Relaxed structures from a DFT study of these cases:
- C on O's site with added F near the interface of amorphous SiO2 on amorphous InGaZnO4 (model 2)
- C on O's site near the interface of amorphous SiO2 on amorphous InGaZnO4 (model 2)

They can include metastable forms and reference structures, such as a clean host or a free molecule. Learned potentials proposed many of the starting structures, and made any amorphous part.

A periodic cell (CGa20In20O149Si35Zn20, charge +2), relaxed in r2SCAN:
245
Lattice="11 0 0 0 11 0 0 0 26.7144" pbc="T T T"
O 7.012 1.384 0.112
In 8.43 5.743 0.071
O 3.526 9.049 0.155
O 7.34 3.858 0.548
Zn 10.791 3.524 0.712
O 6.748 6.874 0.7
O 9.635 10.495 0.783
Zn 5.855 0.122 0.926
O 6.747 9.442 0.87
Ga 2.541 10.492 1.103
Zn 2.708 7.525 1.201
O 9.746 7.789 1.238
O 4 6.191 1.636
O 4.169 0.175 1.77
Zn 2.507 2.491 1.77
O 1.359 9.229 1.788
Zn 10.543 0.597 2.108
O 9.831 2.449 2.14
O 1.145 3.998 2.092
O 9.13 5.313 2.068
In 8.481 9.21 2.171
O 1.52 0.881 2.271
Zn 10.755 6.551 2.288
In 5.766 6.636 2.526
In 8.008 3.448 2.634
O 1.55 6.844 2.819
O 3.645 3.312 3.02
In 2.85 5.208 3.119
O 6.655 2.105 3.43
O 7.499 7.692 3.394
O 9.029 10.828 3.418
Ga 4.584 10.394 3.451
O 6.853 5.12 3.639
Ga 1.631 8.603 3.561
O 3.556 8.876 3.585
O 6.399 10.314 3.671
In 0.123 3.338 3.806
Ga 8.567 6.027 3.794
Zn 1.938 0.688 4.211
Zn 4.887 2.498 4.199
O 4.535 6.325 4.331
O 10.114 6.861 4.316
Ga 7.414 0.735 4.43
O 9.289 4.08 4.424
O 3.835 0.704 4.559
O 0.882 10.005 4.646
Zn 10.209 0.156 4.924
O 1.572 4.657 5.012
Zn 6.932 8.747 4.995
O 0.559 1.721 5.152
Ga 5.836 5.274 5.318
O 1.92 7.744 5.308
Ga 3.824 7.787 5.292
O 8.764 1.325 5.609
O 4.586 3.886 5.727
In 0.284 6.2 5.925
O 5.079 9.102 5.85
O 6.175 1.149 6.136
O 6.763 6.846 6.079
O 8.029 9.709 6.241
Ga 2.808 3.995 6.29
In 9.07 3.283 6.446
O 7.131 4.317 6.362
In 4.418 0.087 6.517
Ga 1.246 9.133 6.478
O 2.716 2.228 6.853
O 9.631 5.344 6.943
O 4.088 6.808 6.926
Zn 6.139 2.861 7.217
O 2.736 9.949 7.22
Zn 7.751 0.471 7.314
Ga 0.936 1.719 7.25
Ga 7.893 5.925 7.254
C 10.635 10.018 7.296
Zn 5.705 7.889 7.384
O 10.565 0.257 7.478
O 0.683 7.579 7.508
O 10.826 3.098 7.638
Ga 8.911 9.038 7.724
O 2.128 4.92 7.808
O 7.984 2.289 8.135
Ga 3.152 6.345 8.38
O 8.417 7.42 8.382
O 4.566 0.523 8.601
Zn 3.31 2.192 8.784
Zn 0.367 4.512 8.819
O 5.274 3.152 8.903
O 7.24 5.297 8.94
O 1.557 1.251 9.004
O 8.035 10.175 8.981
O 5.349 8.596 9.061
In 3.565 9.686 9.138
Ga 0.561 7.666 9.347
O 2.47 7.666 9.567
O 10.67 6.112 9.68
Ga 5.728 4.691 9.822
O 4.29 5.858 9.766
Ga 8.777 5.957 9.844
Ga 8.553 2.573 9.86
O 9.892 1.371 10.199
Zn 9.512 10.515 10.247
In 5.344 1.39 10.392
In 6.887 8.866 10.422
O 10.993 9.095 10.412
Ga 0.64 1.844 10.461
O 9.128 4.192 10.544
O 3.599 2.503 10.732
O 0.984 3.683 10.76
O 3.277 10.452 10.996
O 7.266 1.985 11.114
Ga 3.802 6.987 11.229
O 8.084 7.069 11.16
O 5.869 10.586 11.367
Ga 2.696 3.791 11.595
O 5.998 4.707 11.645
O 8.486 9.688 11.737
In 1.447 9.968 11.754
Zn 10.485 4.573 11.931
O 5.411 7.826 11.886
O 0.853 0.984 12.072
O 3.027 5.552 12.183
O 2.769 8.162 12.308
In 9.618 8.023 12.409
O 10.831 6.358 12.528
Zn 7 3.34 12.599
In 7.367 0.283 12.662
In 6.79 6.311 12.763
In 4.327 9.662 12.755
Zn 1.472 6.967 13.184
O 2.584 3.313 13.366
O 0.329 8.981 13.372
O 6.108 1.937 13.561
O 8.081 4.657 13.564
O 10.376 3.465 13.651
O 2.436 10.439 13.792
O 8.938 0.69 13.856
In 0.933 2.027 13.861
O 8.213 7.432 13.905
O 5.652 10.534 14.141
In 3.464 4.973 14.238
O 5.278 6.147 14.341
Si 1.153 9.822 14.536
Si 9.186 4.056 14.622
Si 5.574 1.035 14.809
O 0.149 0.032 14.991
O 2.162 6.439 15.046
Si 9.497 10.942 15.143
O 4.086 1.45 15.274
O 8.968 9.43 15.269
Si 8.158 8.05 15.405
O 8.369 2.968 15.49
O 4.02 8.166 15.547
Si 5.293 7.162 15.646
O 1.603 2.46 15.704
O 9.826 5.055 15.746
O 6.574 8.109 15.746
O 1.456 8.874 15.791
Si 2.531 7.698 16.042
O 6.569 1.163 16.086
O 3.869 3.93 16.141
Si 3.112 2.379 16.156
O 9.145 0.683 16.523
Si 7.988 1.808 16.541
O 8.826 7.237 16.607
O 5.101 6.154 16.897
Si 9.38 5.813 17.119
Si 4.655 4.692 17.416
O 2.588 7.45 17.619
O 3.122 1.944 17.69
O 5.919 3.833 17.852
O 8.228 5.011 17.916
O 7.982 2.366 18.049
O 10.555 6.117 18.183
O 0.723 0.761 18.409
Si 7.393 3.781 18.537
O 3.642 4.802 18.641
Si 1.983 1.75 18.813
Si 2.582 7.884 19.187
O 1.362 3.163 19.286
O 9.835 9.759 19.253
O 2.995 9.424 19.447
Si 10.839 0.021 19.564
Si 10.855 6.526 19.732
O 1.124 7.517 19.751
O 2.863 1.052 19.982
O 3.64 7.008 20.015
O 7.359 3.823 20.144
Si 3.801 5.418 20.144
O 9.934 1.117 20.371
O 9.681 7.406 20.441
Si 2.545 10.564 20.521
O 0.134 5.143 20.55
Si 9.27 8.966 20.598
O 0.947 10.451 20.615
Si 1.255 3.974 20.683
O 5.264 5.217 20.722
O 2.669 4.695 21.034
O 7.677 9.03 20.957
Si 6.485 4.414 21.374
Si 9.383 0.564 21.798
O 0.983 2.854 21.823
O 9.802 9.951 21.838
O 7.759 0.527 21.892
O 3.17 10.456 21.983
Si 7.22 10.001 22.203
O 5.845 3.222 22.256
O 7.348 5.42 22.265
O 5.63 9.862 22.316
O 10.03 1.474 22.971
Si 4.381 10.594 23.015
Si 0.451 2.229 23.198
O 8.807 7.369 23.349
O 4.862 1.082 23.408
O 9.619 4.944 23.449
Si 8.26 5.843 23.521
Si 5.302 2.608 23.622
O 7.826 9.718 23.696
O 1.364 1.186 24.073
O 3.954 3.34 24.218
O 0.461 3.419 24.285
O 0.946 5.955 24.293
Si 8.866 8.649 24.335
O 3.871 9.911 24.386
Si 10.785 4.847 24.532
O 6.47 2.804 24.756
O 3.205 7.339 24.807
O 10.313 9.162 24.772
O 7.555 5.617 24.933
Si 2.064 6.345 25.39
O 5.565 8.282 25.429
Si 3.991 8.648 25.364
Si 1.194 1.29 25.688
Si 3.484 3.512 25.748
O 8.17 8.192 25.762
O 2.77 4.947 25.944
O 10.273 4.864 26.099
O 10.753 1.822 26.275
O 2.38 2.361 26.31
O 1.505 10.838 26.323
Si 6.401 2.879 26.375
Si 6.74 8.216 26.497
Zn 8.957 1.019 26.587
O 1.31 7.136 26.589
O 4.795 3.156 26.696
In -0.001 8.956 26.688

A periodic cell (CGa20In20O149Si35Zn20), relaxed in r2SCAN:
245
Lattice="11 0 0 0 11 0 0 0 26.7144" pbc="T T T"
In 0.026 8.952 0.029
In 8.487 5.772 0.114
O 3.549 8.977 0.133
O 7.07 1.412 0.182
Zn 9.106 1.087 0.271
O 7.31 3.91 0.54
Zn 10.818 3.442 0.58
O 6.752 6.867 0.706
O 6.827 9.438 0.895
Zn 5.975 0.151 1.045
O 9.783 10.446 1.005
Ga 2.587 10.427 1.104
Zn 2.714 7.462 1.198
O 9.742 7.686 1.212
O 4 6.128 1.619
Zn 2.482 2.371 1.735
O 1.461 9.081 1.798
O 4.271 10.989 1.785
O 9.662 2.337 1.863
O 1.129 3.903 1.985
O 9.157 5.223 2.092
O 1.67 0.723 2.197
In 8.509 9.122 2.245
Zn 10.744 6.486 2.32
Zn 10.623 0.523 2.509
In 5.766 6.525 2.531
In 7.935 3.339 2.569
O 3.706 3.217 2.869
O 1.537 6.712 2.876
In 2.863 5.079 3.078
O 6.706 1.868 3.37
O 7.518 7.529 3.402
Ga 4.622 10.191 3.454
O 6.808 4.949 3.594
Ga 1.712 8.474 3.587
O 3.619 8.654 3.631
O 9.029 10.641 3.585
In 0.024 3.326 3.651
O 6.428 10.119 3.715
Ga 8.539 5.875 3.824
Zn 4.907 2.274 4.012
O 0.165 1.414 4.313
O 4.484 6.096 4.325
Zn 1.948 0.677 4.369
O 9.219 3.985 4.413
O 10.112 6.693 4.363
O 3.905 0.537 4.508
Ga 7.461 0.542 4.478
O 1 9.854 4.691
O 1.572 4.397 4.932
Zn 6.958 8.573 5.065
Ga 5.763 5.027 5.285
Zn 10.107 10.841 5.279
O 1.956 7.539 5.402
Ga 3.885 7.569 5.359
O 4.58 3.509 5.579
O 8.73 1.237 5.704
In 0.355 5.998 5.865
O 5.112 8.916 5.891
O 6.698 6.652 5.99
Ga 2.76 3.423 6.078
O 8.218 9.608 6.113
O 6.218 0.943 6.221
O 2.247 1.644 6.312
In 9.073 3.163 6.448
O 7.068 4.152 6.37
Ga 1.359 9.043 6.39
In 4.424 10.959 6.511
O 9.567 5.252 7.04
O 4.136 6.576 6.971
Ga 7.757 5.762 7.238
O 2.81 9.829 7.194
Zn 6.114 2.681 7.265
O 10.816 10.772 7.3
Zn 7.827 0.379 7.363
Ga 0.824 1.388 7.54
O 10.876 2.971 7.548
Zn 5.668 7.726 7.487
Ga 9.006 8.871 7.605
C 10.929 9.22 7.645
O 2.821 3.996 7.813
O 1.189 6.13 7.775
O 7.987 2.257 8.164
Ga 2.981 5.834 8.163
O 8.108 7.407 8.231
O 4.403 0.685 8.572
Zn 10.903 4.822 8.664
Zn 3.257 2.443 8.873
O 8.202 10.114 8.88
O 5.367 3.153 8.981
O 7.108 5.324 8.992
O 5.351 8.802 8.988
O 1.621 1.298 9.197
In 3.498 9.799 9.188
Ga 0.518 8.149 9.304
O 4.022 5.843 9.733
O 10.466 6.656 9.687
O 2.398 7.981 9.681
Ga 8.54 2.718 9.843
Ga 5.56 4.769 9.849
Ga 8.642 6.221 9.754
O 9.899 1.518 10.193
O 9.315 4.389 10.222
Zn 9.552 10.641 10.209
In 5.281 1.494 10.391
In 6.856 9.037 10.365
Ga 0.62 2.033 10.55
O 3.633 2.718 10.828
O 0.978 3.848 10.822
O 10.934 9.307 10.758
O 7.278 2.19 11.136
Ga 3.559 7.19 11.095
O 7.977 7.253 11.135
O 3.309 10.644 11.071
O 5.894 10.749 11.34
Ga 2.674 3.994 11.639
O 5.887 4.885 11.668
O 8.421 9.861 11.699
Zn 10.497 4.8 11.824
O 5.278 7.961 11.778
In 1.478 10.166 11.887
O 0.831 1.174 12.159
O 2.936 5.765 12.2
In 9.626 8.208 12.311
O 2.716 8.345 12.406
In 7.399 0.477 12.612
Zn 6.883 3.521 12.602
O 10.749 6.497 12.615
In 6.689 6.53 12.714
In 4.341 9.764 12.743
Zn 1.372 7.194 13.251
O 2.558 3.525 13.43
O 6.097 2.054 13.546
O 8.005 4.845 13.527
O 10.298 3.625 13.581
O 0.3 9.076 13.556
O 8.152 7.651 13.848
O 8.948 0.832 13.854
In 0.884 2.248 13.896
O 2.408 10.596 13.887
O 5.619 10.656 14.145
In 3.419 5.215 14.23
O 5.248 6.34 14.37
Si 9.117 4.214 14.553
Si 1.137 9.974 14.647
Si 5.541 1.16 14.785
O 0.128 0.19 15.073
O 2.126 6.641 15.105
Si 9.482 0.094 15.155
O 4.061 1.625 15.233
O 8.917 9.603 15.321
O 8.284 3.126 15.424
Si 8.151 8.2 15.371
O 1.564 2.622 15.747
O 9.793 5.148 15.72
Si 5.287 7.316 15.698
O 4.024 8.329 15.653
O 6.586 8.23 15.808
O 1.49 9.088 15.948
O 6.522 1.308 16.079
Si 3.093 2.537 16.134
Si 2.526 7.867 16.117
O 3.833 4.091 16.151
O 9.108 0.867 16.515
Si 7.943 1.974 16.497
O 8.875 7.368 16.538
O 5.093 6.287 16.936
Si 9.37 5.937 17.076
Si 4.626 4.824 17.426
O 3.133 2.032 17.654
O 2.59 7.51 17.677
O 5.893 3.964 17.856
O 8.187 5.191 17.894
O 7.974 2.543 18.006
O 10.555 6.193 18.151
O 0.744 0.801 18.401
Si 7.376 3.942 18.513
O 3.634 4.897 18.674
Si 2.006 1.8 18.778
Si 2.581 7.927 19.241
O 9.893 9.776 19.244
O 1.373 3.203 19.267
O 2.989 9.468 19.484
Si 10.858 0.068 19.559
Si 10.85 6.55 19.713
O 1.125 7.534 19.797
O 2.904 1.104 19.938
O 7.359 3.957 20.122
O 3.64 7.064 20.088
Si 3.782 5.467 20.194
O 9.908 1.136 20.346
O 9.675 7.424 20.423
O 0.102 5.149 20.508
Si 2.567 10.641 20.529
Si 9.293 8.99 20.58
O 0.968 10.556 20.641
Si 1.235 3.992 20.671
O 5.221 5.229 20.814
O 7.699 9.053 20.928
O 2.626 4.741 21.049
Si 6.492 4.45 21.4
Si 9.388 0.579 21.788
O 0.975 2.851 21.79
O 9.824 9.969 21.818
O 7.766 0.527 21.891
O 3.213 10.543 21.977
O 5.928 3.195 22.248
Si 7.242 9.995 22.201
O 7.343 5.457 22.3
O 5.652 9.837 22.298
O 10.045 1.484 22.948
Si 4.423 10.584 23.022
Si 0.475 2.218 23.184
O 4.95 1.052 23.431
O 9.65 4.948 23.405
O 8.855 7.375 23.36
Si 8.299 5.854 23.539
Si 5.38 2.587 23.624
O 7.858 9.702 23.68
O 1.401 1.157 24.014
O 4.022 3.323 24.18
O 0.495 3.419 24.247
O 0.986 5.943 24.253
Si 8.897 8.651 24.358
O 3.885 9.855 24.35
Si 10.814 4.845 24.497
O 6.54 2.781 24.756
O 3.266 7.28 24.788
O 10.338 9.159 24.811
O 7.625 5.618 24.958
Si 2.101 6.306 25.368
O 5.614 8.295 25.427
Si 4.028 8.605 25.354
Si 1.257 1.196 25.646
Si 3.52 3.458 25.712
O 8.19 8.188 25.768
O 2.786 4.887 25.9
O 10.295 4.858 26.054
O 10.838 1.758 26.203
O 2.448 2.277 26.231
O 1.574 10.738 26.262
Si 6.442 2.865 26.377
Si 6.769 8.221 26.524
O 1.34 7.088 26.562
O 4.827 3.12 26.658

A periodic cell (CGa20In20O149Si35Zn20), relaxed in r2SCAN:
245
Lattice="11 0 0 0 11 0 0 0 26.7144" pbc="T T T"
In 0.049 8.935 0.014
O 7.086 1.415 0.148
O 3.572 8.972 0.12
In 8.517 5.806 0.164
Zn 9.117 1.094 0.266
O 7.354 3.909 0.505
Zn 10.818 3.457 0.59
O 6.716 6.868 0.647
O 6.812 9.451 0.864
Zn 5.976 0.17 1.008
O 9.809 10.443 0.974
Ga 2.604 10.419 1.099
Zn 2.701 7.458 1.192
O 9.769 7.671 1.196
O 3.966 6.13 1.641
Zn 2.445 2.37 1.742
O 1.518 9.057 1.814
O 4.286 10.989 1.781
O 9.666 2.342 1.872
O 1.11 3.895 2.016
O 1.677 0.701 2.202
O 9.114 5.252 2.17
In 8.516 9.13 2.18
Zn 10.669 6.497 2.44
Zn 10.632 0.522 2.497
In 5.763 6.522 2.487
In 7.941 3.371 2.552
O 3.69 3.21 2.854
O 1.507 6.701 2.929
In 2.844 5.071 3.094
O 6.718 1.858 3.344
O 7.498 7.571 3.272
Ga 4.639 10.191 3.439
O 6.726 4.872 3.481
O 9.031 10.65 3.536
Ga 1.772 8.446 3.611
In 10.974 3.322 3.669
O 3.676 8.643 3.701
O 6.429 10.122 3.75
Zn 4.904 2.237 3.954
Ga 8.411 5.935 4.015
O 0.163 1.395 4.314
O 4.516 6.073 4.349
Ga 7.486 0.545 4.445
Zn 1.942 0.65 4.373
O 10.089 6.703 4.425
O 3.906 0.507 4.523
O 9.182 3.987 4.468
O 1.016 9.809 4.701
O 1.562 4.377 4.945
Zn 7.033 8.55 5.012
Ga 5.793 4.92 5.186
Zn 10.082 10.797 5.258
Ga 3.982 7.538 5.411
O 4.574 3.442 5.535
O 7.168 6.47 5.541
O 2.049 7.507 5.466
O 8.731 1.239 5.697
In 0.38 5.999 5.876
Ga 2.763 3.376 6.046
O 5.253 8.832 5.98
O 8.293 9.632 6.042
O 6.226 0.925 6.258
O 2.222 1.613 6.317
O 7.005 4.13 6.413
Ga 1.374 9.011 6.4
In 9.065 3.154 6.473
In 4.463 10.912 6.515
O 4.374 6.521 7.01
O 9.581 5.24 7.091
Ga 7.771 5.761 7.168
O 2.842 9.791 7.188
Zn 6.088 2.647 7.294
O 10.796 10.738 7.302
Zn 7.846 0.376 7.351
Ga 0.802 1.36 7.536
O 10.873 2.954 7.583
Zn 5.769 7.811 7.642
Ga 8.965 8.849 7.566
C 10.91 9.198 7.635
O 2.878 3.972 7.776
O 1.272 6.112 7.785
O 7.803 7.489 8.04
Ga 3.08 5.8 8.111
O 7.991 2.246 8.178
O 4.386 0.706 8.576
Zn 10.944 4.818 8.651
Zn 3.241 2.422 8.853
O 8.182 10.086 8.868
O 5.387 3.154 9.019
O 7.13 5.32 8.958
O 5.255 8.853 9.117
O 1.608 1.252 9.195
In 3.42 9.864 9.215
Ga 0.489 8.15 9.296
O 10.351 6.671 9.529
O 4.04 5.864 9.731
O 2.355 8.024 9.716
Ga 5.576 4.782 9.844
Ga 8.601 6.129 9.803
Ga 8.527 2.697 9.863
O 9.89 1.501 10.198
Zn 9.526 10.629 10.194
O 9.265 4.367 10.314
In 5.25 1.506 10.42
In 6.819 9.067 10.414
Ga 0.615 2.02 10.541
O 3.585 2.724 10.809
O 0.948 3.85 10.789
O 10.902 9.293 10.759
Ga 3.556 7.22 11.086
O 7.959 7.257 11.114
O 3.281 10.685 11.111
O 7.267 2.176 11.157
O 5.864 10.774 11.388
Ga 2.643 4.015 11.614
O 5.914 4.894 11.658
O 8.398 9.87 11.709
O 5.274 7.971 11.827
Zn 10.473 4.75 11.876
In 1.45 10.159 11.895
O 0.807 1.172 12.159
O 2.931 5.779 12.184
In 9.61 8.213 12.306
O 2.71 8.36 12.417
O 10.761 6.507 12.524
In 7.385 0.49 12.638
Zn 6.895 3.526 12.605
In 6.68 6.536 12.726
In 4.317 9.785 12.774
Zn 1.365 7.187 13.232
O 2.528 3.539 13.405
O 8.01 4.845 13.542
O 6.09 2.079 13.569
O 10.298 3.62 13.607
O 0.281 9.073 13.558
O 8.16 7.64 13.846
O 8.938 0.845 13.872
In 0.89 2.23 13.901
O 2.38 10.607 13.903
In 3.406 5.211 14.219
O 5.604 10.677 14.172
O 5.24 6.318 14.376
Si 9.114 4.213 14.576
Si 1.114 9.97 14.657
Si 5.529 1.183 14.804
O 0.109 0.186 15.092
O 2.107 6.634 15.09
Si 9.463 0.098 15.171
O 4.043 1.646 15.236
O 8.897 9.606 15.313
Si 8.142 8.198 15.368
O 8.287 3.128 15.451
O 4.008 8.317 15.635
O 1.556 2.644 15.746
O 9.791 5.16 15.727
Si 5.275 7.309 15.693
O 6.572 8.228 15.783
O 1.471 9.074 15.948
O 6.502 1.331 16.104
Si 3.082 2.557 16.144
Si 2.51 7.855 16.107
O 3.824 4.108 16.157
O 9.084 0.858 16.536
Si 7.931 1.979 16.524
O 8.861 7.375 16.543
O 5.093 6.297 16.945
Si 9.364 5.946 17.084
Si 4.624 4.834 17.434
O 3.124 2.052 17.661
O 2.584 7.499 17.667
O 5.892 3.972 17.858
O 8.183 5.197 17.897
O 7.969 2.55 18.029
O 10.55 6.203 18.155
O 0.739 0.821 18.401
Si 7.371 3.953 18.526
O 3.638 4.905 18.686
Si 2 1.818 18.787
Si 2.577 7.936 19.228
O 9.886 9.792 19.238
O 1.372 3.219 19.28
O 2.986 9.48 19.452
Si 10.856 0.08 19.558
Si 10.849 6.564 19.716
O 1.121 7.552 19.788
O 2.902 1.114 19.937
O 7.355 3.983 20.132
O 3.635 7.081 20.083
Si 3.784 5.486 20.203
O 9.914 1.152 20.349
O 9.673 7.439 20.42
O 0.106 5.168 20.516
Si 2.569 10.644 20.513
Si 9.292 9.005 20.578
O 0.971 10.557 20.628
Si 1.238 4.01 20.686
O 5.226 5.264 20.823
O 7.699 9.069 20.927
O 2.631 4.759 21.059
Si 6.486 4.467 21.413
Si 9.392 0.592 21.79
O 0.979 2.869 21.804
O 9.829 9.983 21.812
O 7.769 0.542 21.887
O 3.223 10.533 21.955
O 5.9 3.2 22.228
Si 7.248 10.009 22.204
O 7.336 5.449 22.336
O 5.66 9.842 22.308
O 10.051 1.49 22.953
Si 4.419 10.587 23.015
Si 0.479 2.226 23.195
O 4.94 1.057 23.421
O 9.662 4.963 23.413
O 8.847 7.388 23.352
Si 5.372 2.592 23.612
Si 8.308 5.864 23.561
O 7.879 9.725 23.676
O 1.409 1.165 24.021
O 4.019 3.326 24.18
O 1.003 5.937 24.245
O 0.49 3.421 24.264
O 3.862 9.863 24.336
Si 8.91 8.663 24.353
Si 10.821 4.853 24.509
O 6.546 2.793 24.727
O 3.287 7.276 24.77
O 10.361 9.152 24.795
O 7.663 5.642 24.991
Si 4.035 8.611 25.333
Si 2.121 6.307 25.355
O 5.627 8.326 25.372
Si 1.271 1.201 25.654
Si 3.536 3.463 25.718
O 8.202 8.223 25.767
O 2.801 4.893 25.904
O 10.313 4.875 26.068
O 10.857 1.765 26.22
O 2.465 2.28 26.24
O 1.589 10.738 26.264
Si 6.469 2.878 26.351
O 1.357 7.103 26.537
Si 6.763 8.233 26.489
O 4.855 3.131 26.648

A periodic cell (CGa20In20O149Si35Zn20, charge -2), relaxed in r2SCAN:
245
Lattice="11 0 0 0 11 0 0 0 26.7144" pbc="T T T"
In 0.063 9.023 0.05
O 7.052 1.48 0.085
O 3.521 9.053 0.133
Zn 9.049 1.135 0.2
In 8.464 5.902 0.155
O 7.287 4.004 0.47
Zn 10.708 3.53 0.612
O 6.702 7.023 0.663
O 6.84 9.627 0.914
O 9.8 10.524 0.964
Ga 2.59 10.515 1.115
O 9.751 7.738 1.177
Zn 2.665 7.562 1.258
Zn 6.111 0.42 1.381
O 3.963 6.222 1.628
O 9.534 2.376 1.749
Zn 2.33 2.524 1.746
O 4.277 0.058 1.781
O 1.48 9.175 1.842
O 1.001 4.02 2.011
O 9.077 5.312 2.114
O 1.632 0.823 2.152
In 8.542 9.193 2.2
Zn 10.579 0.721 2.431
Zn 10.667 6.529 2.396
In 7.914 3.446 2.523
In 5.737 6.63 2.5
O 3.681 3.344 2.727
O 1.497 6.801 2.857
O 6.612 1.808 3.096
In 2.856 5.202 3.136
O 7.476 7.661 3.29
Ga 4.552 10.221 3.427
O 6.703 4.941 3.469
O 8.959 10.774 3.518
O 3.629 8.673 3.639
Ga 1.709 8.509 3.706
Zn 4.821 2.302 3.828
In 0.028 3.64 3.821
O 6.347 10.17 3.754
Ga 8.38 6.008 4.014
O 0.144 1.634 4.209
Zn 1.868 0.736 4.28
O 10.079 6.698 4.338
Ga 7.369 0.61 4.394
O 9.092 4.057 4.427
O 4.524 6.185 4.352
O 3.836 0.587 4.45
O 0.96 9.942 4.686
O 1.696 4.466 4.899
Zn 6.936 8.621 5.047
Zn 10.041 0.16 5.144
Ga 5.791 5.032 5.195
O 4.633 3.509 5.408
O 1.989 7.601 5.429
Ga 3.845 7.606 5.432
O 7.169 6.538 5.548
O 8.545 1.424 5.586
Ga 2.855 3.482 5.969
O 5.092 8.942 5.981
O 8.158 9.728 6.102
O 6.095 0.982 6.241
In 0.125 6.676 6.154
O 2.349 1.718 6.268
In 4.254 0.055 6.484
In 8.978 3.276 6.458
O 6.937 4.234 6.49
Ga 0.934 9.568 6.601
O 10.899 0.153 6.893
O 4.381 6.535 6.981
O 9.489 5.309 7.109
O 2.655 9.905 7.236
Zn 7.772 0.383 7.273
Zn 6.081 2.671 7.275
Ga 7.715 5.879 7.253
Ga 0.863 1.577 7.416
O 10.867 3.103 7.477
C 10.753 8.333 7.521
Zn 5.667 7.928 7.594
Ga 8.901 8.855 7.565
O 3.038 3.95 7.737
O 1.405 6.063 8.004
O 7.571 7.595 8.044
Ga 3.202 5.754 8.144
O 8.029 2.214 8.159
Zn 0.038 4.73 8.465
O 4.378 0.641 8.603
Zn 3.301 2.406 8.847
O 8.145 10.088 8.88
O 7.224 5.246 9.029
O 1.609 1.351 9.101
O 5.462 3.067 9.062
Ga 0.566 7.599 9.143
O 5.147 8.724 9.222
In 3.366 9.793 9.188
O 4.162 5.785 9.76
O 10.442 6.13 9.764
O 2.377 7.924 9.79
Ga 8.53 2.467 9.892
Ga 5.665 4.684 9.896
Ga 8.673 5.741 10.048
O 9.935 1.313 10.146
Zn 9.591 10.42 10.143
In 6.853 8.905 10.345
In 5.262 1.366 10.417
Ga 0.633 1.881 10.552
O 10.903 9.012 10.651
O 3.63 2.628 10.816
O 9.006 4.046 10.788
O 0.957 3.675 10.946
Ga 3.639 7.139 11.075
O 8.028 7.086 11.143
O 3.228 10.593 11.096
O 7.259 1.924 11.158
O 5.839 10.604 11.39
Ga 2.68 3.89 11.643
O 5.988 4.75 11.719
O 8.418 9.714 11.685
In 1.421 9.929 11.8
O 5.331 7.841 11.863
Zn 10.528 4.602 11.969
O 0.798 0.975 12.145
O 2.966 5.673 12.179
In 9.652 8.065 12.273
Zn 7.1 3.387 12.549
O 2.764 8.243 12.457
In 7.378 0.294 12.637
O 10.775 6.358 12.667
In 4.321 9.71 12.747
In 6.734 6.417 12.754
Zn 1.428 7.037 13.204
O 2.629 3.411 13.438
O 0.305 9 13.503
O 6.188 2.007 13.601
O 8.081 4.717 13.643
O 10.37 3.443 13.71
O 8.882 0.669 13.935
In 0.993 2.06 13.874
O 8.196 7.551 13.864
O 2.413 10.54 13.888
In 3.49 5.116 14.195
O 5.632 10.595 14.16
O 5.294 6.241 14.401
Si 1.144 9.884 14.604
Si 9.195 4.076 14.651
Si 5.605 1.101 14.802
O 0.136 0.087 15.081
O 2.176 6.514 15.099
Si 9.495 10.964 15.21
O 4.125 1.56 15.266
Si 8.172 8.087 15.385
O 9.014 9.445 15.411
O 8.368 3.02 15.567
O 4.038 8.248 15.636
O 1.625 2.52 15.736
Si 5.315 7.255 15.693
O 9.891 5.041 15.789
O 6.596 8.199 15.775
O 1.48 8.962 15.889
O 6.557 1.197 16.128
Si 3.15 2.486 16.136
Si 2.54 7.769 16.078
O 3.896 4.04 16.152
O 9.133 0.72 16.59
Si 7.975 1.839 16.579
O 8.781 7.197 16.572
O 5.158 6.247 16.957
Si 9.414 5.829 17.119
Si 4.686 4.778 17.425
O 3.178 2.041 17.678
O 2.6 7.465 17.655
O 5.948 3.919 17.876
O 8.309 5.018 17.974
O 7.95 2.383 18.102
O 10.583 6.214 18.174
O 0.766 0.831 18.385
Si 7.415 3.822 18.569
O 3.681 4.879 18.662
Si 2.026 1.827 18.778
Si 2.602 7.94 19.199
O 9.885 9.811 19.234
O 1.401 3.234 19.266
O 3.021 9.485 19.414
Si 10.877 0.087 19.537
Si 10.88 6.593 19.727
O 1.146 7.589 19.782
O 2.907 1.12 19.944
O 3.656 7.08 20.053
O 7.379 3.894 20.175
Si 3.832 5.488 20.164
O 9.961 1.182 20.324
O 9.706 7.47 20.438
O 0.165 5.2 20.525
Si 2.589 10.636 20.488
Si 9.309 9.036 20.591
O 0.992 10.529 20.587
Si 1.284 4.027 20.675
O 5.296 5.307 20.745
O 7.718 9.101 20.948
O 2.693 4.755 21.036
Si 6.503 4.481 21.409
O 7.784 0.595 21.824
Si 9.409 0.644 21.763
O 1.009 2.891 21.787
O 9.853 10.037 21.801
O 3.244 10.509 21.924
O 5.831 3.263 22.219
Si 7.267 10.073 22.208
O 7.355 5.478 22.314
O 5.682 9.898 22.329
O 10.043 1.565 22.918
Si 4.413 10.626 23.015
Si 0.474 2.293 23.19
O 8.78 7.496 23.341
O 4.897 1.117 23.38
O 9.677 5.099 23.395
Si 5.315 2.652 23.609
Si 8.296 5.952 23.551
O 7.923 9.854 23.675
O 1.39 1.232 24.014
O 3.959 3.378 24.167
O 0.47 3.513 24.218
O 1.022 6.017 24.253
O 3.827 9.922 24.326
Si 8.903 8.75 24.373
Si 10.821 4.949 24.508
O 6.504 2.872 24.692
O 3.313 7.345 24.794
O 10.371 9.182 24.804
O 7.639 5.727 24.97
Si 2.13 6.392 25.379
O 5.623 8.494 25.415
Si 4.022 8.702 25.368
Si 1.237 1.274 25.655
Si 3.499 3.527 25.718
O 8.171 8.347 25.774
O 2.797 4.968 25.907
O 10.28 4.956 26.046
O 10.81 1.839 26.169
O 2.41 2.37 26.224
Si 6.437 2.939 26.326
O 1.575 10.819 26.257
O 1.355 7.188 26.543
Si 6.753 8.415 26.545
O 4.823 3.178 26.615
